Relaxed structures: AgAlO2

In AgAlO2, a fraction x of the Al atoms was replaced by Ga. Every composition used one cell of 12 atoms with 3 of these sites, and the atoms and the lattice relaxed.

AgAlO2 (started in R-3m), relaxed in vdW-DF2 (SIESTA):
{"group": "C2/m", "cell": {"a": 5.183, "b": 2.992, "c": 6.565, "beta": 105.25}, "sites": [["Ag", "2a", 0, 0, 0], ["Al", "2d", 0, 0.5, 0.5], ["O", "4i", 0.1157, 0, 0.3468]]}

Ag3Al2GaO6 (C2/m), relaxed in PBEsol (our DFT code):
{"group": "C2/m", "cell": {"a": 5.051, "b": 8.749, "c": 6.348, "beta": 105.38}, "sites": [["Ag", "2a", 0, 0, 0], ["Ag", "4g", 0, 0.3324, 0], ["Al", "4h", 0, 0.1667, 0.5], ["Ga", "2d", 0, 0.5, 0.5], ["O", "4i", 0.1029, 0, 0.3408], ["O", "8j", 0.119, 0.3282, 0.3409]]}

Ag3Al2GaO6 (C2/m), relaxed in r2SCAN+D3(BJ) (our DFT code):
{"group": "C2/m", "cell": {"a": 5.027, "b": 8.706, "c": 6.364, "beta": 105.27}, "sites": [["Ag", "2a", 0, 0, 0], ["Ag", "4g", 0, 0.3326, 0], ["Al", "4h", 0, 0.1667, 0.5], ["Ga", "2d", 0, 0.5, 0.5], ["O", "4i", 0.1034, 0, 0.3418], ["O", "8j", 0.1192, 0.3283, 0.342]]}

Ag3Al2GaO6 (C2/m), relaxed in vdW-DF2 (SIESTA):
{"group": "C2/m", "cell": {"a": 5.257, "b": 9.103, "c": 6.601, "beta": 105.39}, "sites": [["Ag", "2a", 0, 0, 0], ["Ag", "4g", 0, 0.3324, 0], ["Al", "4h", 0, 0.1666, 0.5], ["Ga", "2d", 0, 0.5, 0.5], ["O", "4i", 0.1021, 0, 0.3442], ["O", "8j", 0.1211, 0.3272, 0.3444]]}

Ag3AlGa2O6 (C2/m), relaxed in r2SCAN+D3(BJ) (our DFT code):
{"group": "C2/m", "cell": {"a": 5.087, "b": 8.81, "c": 6.395, "beta": 105.38}, "sites": [["Ag", "2a", 0, 0, 0], ["Ag", "4g", 0, 0.3342, 0], ["Al", "2d", 0, 0.5, 0.5], ["Ga", "4h", 0, 0.1667, 0.5], ["O", "4i", 0.1237, 0, 0.34], ["O", "8j", 0.1081, 0.3384, 0.34]]}

Ag3AlGa2O6 (C2/m), relaxed in vdW-DF2 (SIESTA):
{"group": "C2/m", "cell": {"a": 5.33, "b": 9.233, "c": 6.639, "beta": 105.53}, "sites": [["Ag", "2a", 0, 0, 0], ["Ag", "4g", 0, 0.3343, 0], ["Al", "2d", 0, 0.5, 0.5], ["Ga", "4h", 0, 0.1667, 0.5], ["O", "4i", 0.1265, 0, 0.3421], ["O", "8j", 0.1077, 0.3394, 0.342]]}

AgGaO2 (R-3m), relaxed in vdW-DF2 (SIESTA):
{"group": "R-3m", "cell": {"a": 3.12, "c": 19.283}, "sites": [["Ag", "3a", 0, 0, 0], ["Ga", "3b", 0, 0, 0.5], ["O", "6c", 0, 0, 0.1133]]}
